Relaxed structures: C2/c SnNb2O6(001) on Pmc21 ScAlN2(100) [wurtzite (11-20)]

2 cells of SnNb2O6(001) on 3 of ScAlN2(100), with [010] along [001]; the film is strained by +3.9% and +1.2% in the plane and −1.8% along its normal. The learned potential PET-MAD placed the film on the substrate, for up to three pairs of terminations. DFT then relaxed up to 6 Å on each side of the interface, with the rest of the substrate held and the rest of the film rigid, and the same atoms of each slab alone.

The interface (36 Al, 72 N, 28 Nb, 84 O, 36 Sc and 14 Sn atoms), relaxed in r2SCAN+rVV10:
270
Lattice="4.9339 0 0 0 17.7466 0 0 0 51.2" pbc="T T F"
Sc 2.434 1.011 6.655
Sc 4.901 4.91 6.656
Sc 2.434 6.927 6.655
Sc 4.901 10.825 6.656
Sc 2.434 12.842 6.655
Sc 4.901 16.741 6.656
N 4.542 0.983 6.79
N 2.078 4.938 6.79
N 4.542 6.899 6.79
N 2.078 10.853 6.79
N 4.542 12.814 6.79
N 2.078 16.769 6.79
Al 0.052 1.985 8.334
N 1.951 2.125 8.292
N 4.422 3.794 8.292
Al 2.521 3.933 8.334
Al 0.052 7.901 8.334
N 1.951 8.04 8.292
N 4.422 9.709 8.292
Al 2.521 9.849 8.334
Al 0.052 13.816 8.334
N 1.951 13.956 8.292
N 4.422 15.625 8.292
Al 2.521 15.764 8.334
Sc 2.454 1.039 9.995
N 4.621 1.086 10.021
N 2.154 4.832 10.021
Sc 4.924 4.878 9.997
Sc 2.454 6.955 9.995
N 4.621 7.002 10.021
N 2.154 10.748 10.021
Sc 4.924 10.793 9.997
Sc 2.454 12.87 9.995
N 4.621 12.917 10.021
N 2.154 16.663 10.021
Sc 4.924 16.709 9.997
Al 0.092 2.013 11.659
N 1.97 2.132 11.659
N 4.437 3.784 11.659
Al 2.559 3.903 11.659
Al 0.092 7.928 11.659
N 1.97 8.047 11.659
N 4.437 9.7 11.659
Al 2.559 9.818 11.659
Al 0.092 13.844 11.659
N 1.97 13.963 11.659
N 4.437 15.615 11.659
Al 2.559 15.734 11.659
Sc 2.464 1.038 13.319
N 4.626 1.085 13.319
N 2.159 4.83 13.319
Sc 4.931 4.878 13.319
Sc 2.464 6.953 13.319
N 4.626 7.001 13.319
N 2.159 10.746 13.319
Sc 4.931 10.793 13.319
Sc 2.464 12.869 13.319
N 4.626 12.917 13.319
N 2.159 16.661 13.319
Sc 4.931 16.709 13.319
Al 0.092 2.013 14.98
N 1.97 2.132 14.98
N 4.437 3.784 14.98
Al 2.559 3.903 14.98
Al 0.092 7.928 14.98
N 1.97 8.047 14.98
N 4.437 9.7 14.98
Al 2.559 9.818 14.98
Al 0.092 13.844 14.98
N 1.97 13.963 14.98
N 4.437 15.615 14.98
Al 2.559 15.734 14.98
Sc 2.464 1.038 16.641
N 4.626 1.085 16.641
N 2.159 4.83 16.641
Sc 4.931 4.878 16.641
Sc 2.464 6.953 16.641
N 4.626 7.001 16.641
N 2.159 10.746 16.641
Sc 4.931 10.793 16.641
Sc 2.464 12.869 16.641
N 4.626 12.917 16.641
N 2.159 16.661 16.641
Sc 4.931 16.709 16.641
Al 0.092 2.013 18.302
N 1.97 2.132 18.302
N 4.437 3.784 18.302
Al 2.559 3.903 18.302
Al 0.092 7.928 18.302
N 1.97 8.047 18.302
N 4.437 9.7 18.302
Al 2.559 9.818 18.302
Al 0.092 13.844 18.302
N 1.97 13.963 18.302
N 4.437 15.615 18.302
Al 2.559 15.734 18.302
Sc 2.464 1.038 19.963
N 4.626 1.085 19.963
N 2.159 4.83 19.963
Sc 4.931 4.878 19.963
Sc 2.464 6.953 19.963
N 4.626 7.001 19.963
N 2.159 10.746 19.963
Sc 4.931 10.793 19.963
Sc 2.464 12.869 19.963
N 4.626 12.917 19.963
N 2.159 16.661 19.963
Sc 4.931 16.709 19.963
Al 0.098 2.04 21.6
N 1.979 2.118 21.626
N 4.447 3.811 21.635
Al 2.562 3.884 21.606
Al 0.086 7.934 21.596
N 1.971 8.035 21.636
Al 2.558 9.818 21.635
Al 0.093 13.857 21.599
N 4.45 15.627 21.626
Al 2.567 15.736 21.591
N 4.447 9.717 21.652
N 1.982 13.943 21.651
N 4.607 1.151 23.233
Sc 2.443 6.843 23.242
N 4.598 6.961 23.223
N 2.158 16.746 23.156
Sc 0.019 16.84 23.22
N 2.137 4.753 23.254
N 2.15 10.728 23.305
Sc 4.919 10.823 23.35
N 4.587 12.94 23.259
Sc 2.449 1.104 23.366
Sc 4.912 4.822 23.373
Sc 2.428 12.888 23.358
Al 0.087 7.996 24.724
Al 0.066 13.977 24.732
Al 2.551 15.883 24.768
Al 0.058 1.996 24.904
Al 2.51 3.816 24.913
Al 2.58 9.683 24.882
N 1.913 14.152 24.935
N 4.414 15.785 24.883
N 1.961 7.844 24.972
N 4.446 9.764 25.004
N 1.893 2.069 25.101
N 4.364 3.77 25.058
O 1.914 5.064 26.12
O 1.754 16.959 26.071
O 4.248 0.949 26.165
O 4.274 7.717 26.325
O 1.79 10.245 26.35
O 4.523 13.828 26.452
Nb 2.626 6.75 26.692
Nb 0.257 15.793 26.749
Sn 2.56 13.036 27.026
Nb 2.725 0.768 27.226
Nb 0.269 9.579 27.22
Sn 0.027 3.946 27.293
O 1.412 7.6 27.738
O 3.777 16.468 27.679
O 4.363 11.045 27.77
O 1.544 14.882 27.837
O 2.024 2.308 27.858
O 3.932 5.856 27.9
O 4.08 1.015 28.779
O 1.587 9.893 28.847
O 1.24 5.065 28.947
O 1.658 17.41 28.948
O 4.17 8.486 29.031
O 3.58 13.891 28.996
Nb 0.269 6.669 29.344
Nb 2.763 15.549 29.357
Sn 0.071 12.393 29.683
Sn 2.601 3.588 29.771
Nb 0.271 0.572 30.145
Nb 2.739 9.418 30.149
O 1.76 7.474 30.349
O 4.229 16.369 30.323
O 1.062 2.242 30.536
O 3.537 11.107 30.547
O 4.125 6.125 30.718
O 1.627 15.052 30.698
O 3.734 0.958 31.513
O 1.267 9.831 31.513
O 1.878 4.835 31.648
O 4.345 13.708 31.648
O 3.622 8.535 31.949
O 1.155 17.408 31.949
Nb 2.631 6.536 32.031
Nb 0.164 15.409 32.031
Sn 0.352 3.52 32.474
Sn 2.819 12.393 32.474
Nb 2.628 0.511 32.929
Nb 0.161 9.384 32.929
O 1.156 7.392 33.013
O 3.623 16.265 33.013
O 1.88 2.217 33.324
O 4.347 11.09 33.324
O 3.735 6.095 33.454
O 1.268 14.968 33.454
O 4.14 0.906 34.236
O 1.673 9.779 34.236
O 1.064 4.784 34.372
O 3.531 13.657 34.372
O 4.254 8.486 34.674
O 1.787 17.36 34.674
Nb 0.309 6.484 34.753
Nb 2.776 15.358 34.753
Sn 2.589 3.469 35.199
Sn 0.122 12.343 35.199
Nb 0.307 0.461 35.653
O 1.785 7.343 35.736
Nb 2.774 9.334 35.653
O 4.252 16.216 35.736
O 1.06 2.168 36.05
O 3.527 11.041 36.05
O 4.141 6.047 36.178
O 1.674 14.92 36.178
O 3.734 0.857 36.961
O 1.267 9.73 36.961
O 1.878 4.734 37.096
O 4.345 13.607 37.096
O 3.622 8.433 37.397
O 1.155 17.307 37.397
Nb 2.631 6.435 37.478
Nb 0.164 15.308 37.478
Sn 0.352 3.418 37.921
Sn 2.819 12.292 37.921
Nb 2.628 0.409 38.376
Nb 0.161 9.283 38.376
O 1.156 7.29 38.461
O 3.623 16.164 38.461
O 1.88 2.115 38.771
O 4.347 10.989 38.771
O 3.735 5.993 38.901
O 1.268 14.867 38.901
O 4.156 0.83 39.676
O 1.689 9.703 39.676
O 1.077 4.679 39.878
O 3.544 13.553 39.878
O 4.243 8.364 40.094
O 1.776 17.238 40.094
Nb 0.284 6.351 40.236
Nb 2.751 15.225 40.236
Sn 2.58 3.389 40.763
Sn 0.113 12.262 40.763
Nb 0.292 0.274 41.045
Nb 2.759 9.147 41.045
O 1.661 7.314 41.219
O 4.128 16.187 41.219
O 4.094 5.841 41.624
O 1.627 14.714 41.624
O 1.183 1.922 41.677
O 3.65 10.795 41.677
O 3.88 0.872 42.432
O 1.413 9.746 42.432
O 3.661 8.138 42.731
O 1.194 17.012 42.731
O 1.956 4.437 42.753
O 4.423 13.31 42.753
Nb 2.756 6.184 43.133
Nb 0.289 15.058 43.133
Nb 0.307 8.774 43.528
Nb 2.774 17.647 43.528
Sn 0.787 2.817 43.667
Sn 3.254 11.69 43.667
O 1.396 7.35 44.086
O 3.863 16.223 44.086
O 3.765 5.831 44.467
O 1.298 14.704 44.467
O 2.154 1.277 44.56
O 4.621 10.15 44.56

The strained slab of C2/c SnNb2O6(001) alone (28 Nb, 84 O and 14 Sn atoms), relaxed in r2SCAN+rVV10:
126
Lattice="4.9339 0 0 0 17.7466 0 0 0 32" pbc="T T F"
O 2.153 5.65 6.65
O 3.776 1.077 6.744
O 1.309 9.95 6.744
O 4.62 14.525 6.65
O 3.859 8.456 7.131
O 1.392 17.33 7.131
Sn 0.801 4.118 7.547
Sn 3.269 12.992 7.548
Nb 2.777 7.024 7.68
Nb 0.31 15.898 7.68
Nb 2.753 0.742 8.069
Nb 0.286 9.615 8.069
O 1.972 2.507 8.458
O 1.186 7.662 8.473
O 4.439 11.38 8.458
O 3.653 16.536 8.473
O 3.886 6.048 8.769
O 1.42 14.922 8.769
O 1.208 5.027 9.529
O 3.675 13.901 9.53
O 4.103 1.079 9.582
O 1.636 9.952 9.582
O 4.129 8.478 9.988
O 1.661 17.352 9.988
Nb 0.301 6.66 10.153
Nb 2.768 15.534 10.153
Sn 2.606 3.531 10.433
Sn 0.139 12.405 10.433
Nb 0.286 0.575 10.97
Nb 2.753 9.448 10.97
O 1.785 7.449 11.116
O 4.252 16.322 11.116
O 1.107 2.241 11.324
O 3.574 11.114 11.324
O 4.165 6.106 11.528
O 1.698 14.98 11.528
O 3.744 0.945 12.31
O 1.277 9.818 12.31
O 1.888 4.822 12.445
O 4.355 13.695 12.445
O 3.631 8.522 12.746
O 1.165 17.395 12.746
Nb 2.641 6.523 12.827
Nb 0.174 15.396 12.827
Sn 0.362 3.507 13.27
Sn 2.828 12.38 13.27
Nb 2.638 0.498 13.725
Nb 0.171 9.371 13.725
O 1.165 7.379 13.81
O 3.632 16.252 13.81
O 1.89 2.204 14.12
O 4.357 11.077 14.12
O 3.745 6.081 14.251
O 1.278 14.955 14.251
O 4.15 0.893 15.032
O 1.683 9.766 15.032
O 1.074 4.771 15.168
O 3.541 13.644 15.168
O 4.264 8.473 15.47
O 1.797 17.346 15.47
Nb 0.319 6.471 15.55
Nb 2.786 15.345 15.55
Sn 2.599 3.456 15.996
Sn 0.132 12.33 15.996
Nb 0.317 0.448 16.45
Nb 2.784 9.321 16.45
O 1.795 7.33 16.533
O 4.262 16.203 16.533
O 1.07 2.155 16.846
O 3.537 11.028 16.846
O 4.15 6.034 16.974
O 1.683 14.907 16.974
O 3.744 0.844 17.757
O 1.277 9.717 17.757
O 1.888 4.721 17.892
O 4.355 13.594 17.892
O 3.631 8.42 18.193
O 1.165 17.294 18.193
Nb 2.641 6.422 18.275
Nb 0.174 15.295 18.275
Sn 0.362 3.405 18.718
Sn 2.828 12.279 18.718
Nb 2.638 0.396 19.173
Nb 0.171 9.27 19.173
O 1.165 7.277 19.257
O 3.632 16.151 19.257
O 1.89 2.102 19.568
O 4.357 10.976 19.568
O 3.745 5.98 19.698
O 1.278 14.853 19.698
O 4.166 0.816 20.473
O 1.699 9.69 20.473
O 1.087 4.666 20.675
O 3.554 13.54 20.675
O 4.253 8.351 20.891
O 1.786 17.225 20.891
Nb 0.294 6.338 21.032
Nb 2.761 15.212 21.032
Sn 2.59 3.376 21.56
Sn 0.123 12.249 21.56
Nb 0.302 0.261 21.841
Nb 2.769 9.134 21.841
O 1.671 7.3 22.016
O 4.138 16.174 22.016
O 4.104 5.828 22.42
O 1.637 14.701 22.42
O 1.193 1.909 22.474
O 3.659 10.782 22.474
O 3.889 0.859 23.229
O 1.423 9.733 23.229
O 1.966 4.424 23.55
O 3.671 8.125 23.527
O 4.433 13.297 23.55
O 1.204 16.999 23.527
Nb 2.765 6.171 23.93
Nb 0.298 15.045 23.93
Nb 0.317 8.761 24.325
Nb 2.784 17.634 24.325
Sn 0.796 2.804 24.464
Sn 3.263 11.677 24.464
O 1.406 7.337 24.883
O 3.873 16.21 24.883
O 3.774 5.818 25.264
O 1.307 14.691 25.264
O 2.163 1.264 25.356
O 4.63 10.137 25.356

The interface (36 Al, 72 N, 28 Nb, 84 O, 36 Sc and 14 Sn atoms), relaxed in r2SCAN+rVV10:
270
Lattice="4.9339 0 0 0 17.7466 0 0 0 51.84" pbc="T T F"
N 1.918 2.082 6.76
N 4.385 3.836 6.76
N 1.918 7.997 6.76
N 4.385 9.751 6.76
N 1.918 13.913 6.76
N 4.385 15.666 6.76
Al 0.166 2.229 7.069
Al 2.633 3.689 7.069
Al 0.166 8.144 7.069
Al 2.633 9.604 7.069
Al 0.166 14.06 7.069
Al 2.633 15.52 7.069
Sc 2.455 1.004 8.377
Sc 4.923 4.914 8.379
Sc 2.455 6.919 8.377
Sc 4.923 10.83 8.379
Sc 2.455 12.835 8.377
Sc 4.923 16.745 8.379
N 4.599 1.103 8.464
N 2.132 4.816 8.464
N 4.599 7.018 8.464
N 2.132 10.731 8.464
N 4.599 12.934 8.464
N 2.132 16.647 8.464
Al 0.088 2.025 10.119
N 1.971 2.114 10.067
N 4.437 3.802 10.066
Al 2.554 3.891 10.118
Al 0.088 7.941 10.119
N 1.971 8.029 10.067
N 4.437 9.717 10.066
Al 2.554 9.806 10.118
Al 0.088 13.856 10.119
N 1.971 13.945 10.067
N 4.437 15.633 10.066
Al 2.554 15.722 10.118
Sc 2.464 1.038 11.746
N 4.626 1.085 11.746
N 2.159 4.83 11.746
Sc 4.931 4.878 11.746
Sc 2.464 6.953 11.746
N 4.626 7.001 11.746
N 2.159 10.746 11.746
Sc 4.931 10.793 11.746
Sc 2.464 12.869 11.746
N 4.626 12.917 11.746
N 2.159 16.661 11.746
Sc 4.931 16.709 11.746
Al 0.092 2.013 13.407
N 1.97 2.132 13.407
N 4.437 3.784 13.407
Al 2.559 3.903 13.407
Al 0.092 7.928 13.407
N 1.97 8.047 13.407
N 4.437 9.7 13.407
Al 2.559 9.818 13.407
Al 0.092 13.844 13.407
N 1.97 13.963 13.407
N 4.437 15.615 13.407
Al 2.559 15.734 13.407
Sc 2.464 1.038 15.068
N 4.626 1.085 15.068
N 2.159 4.83 15.068
Sc 4.931 4.878 15.068
Sc 2.464 6.953 15.068
N 4.626 7.001 15.068
N 2.159 10.746 15.068
Sc 4.931 10.793 15.068
Sc 2.464 12.869 15.068
N 4.626 12.917 15.068
N 2.159 16.661 15.068
Sc 4.931 16.709 15.068
Al 0.092 2.013 16.728
N 1.97 2.132 16.728
N 4.437 3.784 16.728
Al 2.559 3.903 16.728
Al 0.092 7.928 16.728
N 1.97 8.047 16.728
N 4.437 9.7 16.728
Al 2.559 9.818 16.728
Al 0.092 13.844 16.728
N 1.97 13.963 16.728
N 4.437 15.615 16.728
Al 2.559 15.734 16.728
Sc 2.464 1.038 18.389
N 4.626 1.085 18.389
N 2.159 4.83 18.389
Sc 4.931 4.878 18.389
Sc 2.464 6.953 18.389
N 4.626 7.001 18.389
N 2.159 10.746 18.389
Sc 4.931 10.793 18.389
Sc 2.464 12.869 18.389
N 4.626 12.917 18.389
N 2.159 16.661 18.389
Sc 4.931 16.709 18.389
Al 0.092 2.013 20.05
N 1.97 2.132 20.05
N 4.437 3.784 20.05
Al 2.559 3.903 20.05
Al 0.092 7.928 20.05
N 1.97 8.047 20.05
N 4.437 9.7 20.05
Al 2.559 9.818 20.05
Al 0.092 13.844 20.05
N 1.97 13.963 20.05
N 4.437 15.615 20.05
Al 2.559 15.734 20.05
N 4.607 6.99 21.593
N 2.132 16.664 21.646
Sc 2.435 1.026 21.729
N 4.603 1.081 21.719
Sc 2.464 6.961 21.726
N 2.138 10.755 21.655
Sc 4.922 10.789 21.695
Sc 2.445 12.864 21.727
N 4.618 12.912 21.739
Sc 4.916 16.714 21.718
N 2.148 4.83 21.757
Sc 4.893 4.878 21.771
Al 0.057 7.904 23.223
Al 2.52 9.855 23.323
Al 0.094 13.883 23.349
Al 2.507 15.804 23.326
Al 0.05 1.978 23.411
N 1.931 2.103 23.405
Al 2.545 3.843 23.369
N 1.921 8.067 23.423
N 4.395 9.682 23.361
N 1.963 13.993 23.393
N 4.383 15.613 23.384
N 4.414 3.75 23.456
N 4.421 6.687 24.457
N 2.084 11.034 24.76
N 1.967 16.836 24.761
Sc 2.48 6.893 25.046
Sc 0.037 10.802 24.962
Sc 2.364 1.021 25.08
N 4.527 1.055 25.061
N 2.138 4.661 25.14
Sc 4.836 4.924 25.1
Sc 2.453 13.024 25.07
N 4.677 12.959 25.114
Sc 4.885 16.666 25.074
O 1.788 2.264 26.71
O 1.29 7.19 26.708
O 1.621 14.173 26.728
O 4.064 15.672 26.688
O 3.835 5.602 26.946
O 4.433 11.01 26.926
Nb 2.484 4.038 27.01
Nb 0.143 12.888 27.099
Sn 4.852 1.253 27.32
Sn 2.648 10.012 27.598
Nb 2.71 15.437 27.866
O 3.991 3.194 28.016
Nb 0.129 6.73 28.02
O 1.182 4.72 28.104
O 1.53 11.994 28.194
O 3.71 13.457 28.19
O 1.879 17.033 28.198
O 4.176 8.312 28.375
O 1.008 2.052 29.445
O 1.505 6.997 29.412
O 3.971 15.773 29.378
O 3.41 10.818 29.494
O 1.588 14.386 29.606
O 4.066 5.589 29.673
Nb 0.17 3.678 29.783
Nb 2.613 12.547 29.832
Sn 2.421 0.541 30.055
Sn 4.914 9.472 30.262
Nb 2.669 6.436 30.743
Nb 0.195 15.296 30.718
O 1.615 4.482 30.809
O 4.088 13.316 30.834
O 0.979 16.966 31.047
O 3.936 3.176 31.118
O 3.455 8.113 31.141
O 1.48 12.022 31.182
O 1.15 6.813 32.032
O 3.617 15.687 32.032
O 1.761 1.817 32.167
O 4.228 10.69 32.167
Nb 2.514 3.518 32.549
O 3.505 5.517 32.468
Nb 0.047 12.391 32.549
O 1.038 14.39 32.468
Sn 0.235 0.502 32.992
Sn 2.702 9.375 32.992
Nb 0.044 6.366 33.447
Nb 2.511 15.239 33.447
O 1.039 4.374 33.531
O 3.506 13.247 33.531
O 4.23 8.072 33.842
O 1.763 16.945 33.842
O 3.618 3.077 33.972
O 1.151 11.95 33.972
O 1.556 6.761 34.754
O 4.023 15.635 34.754
O 0.947 1.766 34.89
O 3.414 10.639 34.89
O 4.137 5.468 35.192
O 1.67 14.341 35.192
Nb 0.192 3.466 35.272
Nb 2.659 12.34 35.272
Sn 2.472 0.452 35.717
Sn 0.005 9.325 35.717
Nb 2.657 6.316 36.172
Nb 0.19 15.189 36.172
O 1.668 4.325 36.255
O 4.135 13.198 36.255
O 3.41 8.023 36.568
O 0.943 16.897 36.568
O 4.024 3.029 36.696
O 1.557 11.902 36.696
O 1.15 6.712 37.479
O 3.617 15.585 37.479
O 1.761 1.716 37.614
O 4.228 10.589 37.614
O 3.505 5.415 37.915
O 1.038 14.289 37.915
Nb 2.514 3.417 37.996
Nb 0.047 12.29 37.996
Sn 0.235 0.4 38.439
Sn 2.702 9.274 38.439
Nb 0.044 6.265 38.894
Nb 2.511 15.138 38.894
O 1.039 4.272 38.979
O 3.506 13.146 38.979
O 4.23 7.971 39.29
O 1.763 16.844 39.29
O 3.618 2.975 39.42
O 1.151 11.849 39.42
O 1.572 6.685 40.195
O 4.039 15.558 40.195
O 0.96 1.662 40.397
O 3.427 10.535 40.397
O 4.126 5.346 40.612
O 1.659 14.22 40.612
Nb 0.167 3.334 40.754
Nb 2.634 12.207 40.754
Sn 2.463 0.371 41.282
Sn 4.93 9.244 41.282
Nb 2.642 6.129 41.563
Nb 0.175 15.003 41.563
O 1.544 4.296 41.738
O 4.011 13.169 41.738
O 3.977 2.823 42.142
O 1.51 11.696 42.142
O 3.533 7.777 42.195
O 1.066 16.651 42.195
O 1.296 6.728 42.95
O 3.763 15.601 42.95
O 3.544 5.12 43.249
O 1.077 13.994 43.249
O 1.839 1.419 43.272
O 4.306 10.292 43.272
Nb 2.639 3.166 43.651
Nb 0.172 12.04 43.651
Nb 0.19 5.756 44.046
Nb 2.657 14.629 44.046
Sn 3.136 8.672 44.185
Sn 0.67 17.546 44.185
O 1.279 4.332 44.605
O 3.746 13.206 44.605
O 3.647 2.813 44.986
O 1.181 11.687 44.986
O 4.503 7.133 45.078
O 2.037 16.006 45.078
